Relaxed crystal structures

NdCu4Be (P-6m2), relaxed in r2SCAN:
{"group": "P-6m2", "cell": {"a": 5.156, "c": 3.801}, "sites": [["Nd", "1a", 0, 0, 0], ["Cu", "1c", "1/3", "2/3", 0], ["Cu", "3k", 0.5052, 0.4948, 0.5], ["Be", "1e", "2/3", "1/3", 0]]}

CaYCu3 (Cmcm), relaxed in r2SCAN:
{"group": "Cmcm", "cell": {"a": 3.771, "b": 25.721, "c": 4.223}, "sites": [["Ca", "4c", 0, 0.201, 0.25], ["Y", "4c", 0, 0.9316, 0.25], ["Cu", "4c", 0, 0.3385, 0.25], ["Cu", "4c", 0, 0.5221, 0.25], ["Cu", "4c", 0, 0.6143, 0.25]]}

Pr2CuSi2 (C2/m), relaxed in r2SCAN:
{"group": "C2/m", "cell": {"a": 11.084, "b": 4.231, "c": 10.727, "beta": 117.73}, "sites": [["Pr", "4i", 0.1106, 0, 0.4085], ["Pr", "4i", 0.2882, 0, 0.8497], ["Cu", "4i", 0.4445, 0, 0.1851], ["Si", "4i", 0.0362, 0, 0.9115], ["Si", "4i", 0.3971, 0, 0.3858]]}

Pr2CuSi2 (C2/m), relaxed in r2SCAN:
{"group": "C2/m", "cell": {"a": 11.083, "b": 4.231, "c": 11.28, "beta": 122.68}, "sites": [["Pr", "4i", 0.0615, 0, 0.3497], ["Pr", "4i", 0.2021, 0, 0.0915], ["Cu", "4i", 0.2407, 0, 0.6851], ["Si", "4i", 0.3753, 0, 0.4115], ["Si", "4i", 0.5112, 0, 0.1141]]}

YCuSi2 (C2/m), relaxed in r2SCAN:
{"group": "C2/m", "cell": {"a": 16.845, "b": 4.007, "c": 3.993, "beta": 88.74}, "sites": [["Y", "4i", 0.1015, 0, 0.239], ["Cu", "4i", 0.327, 0, 0.2814], ["Si", "4i", 0.4631, 0, 0.2528], ["Si", "4i", 0.7498, 0, 0.2178]]}
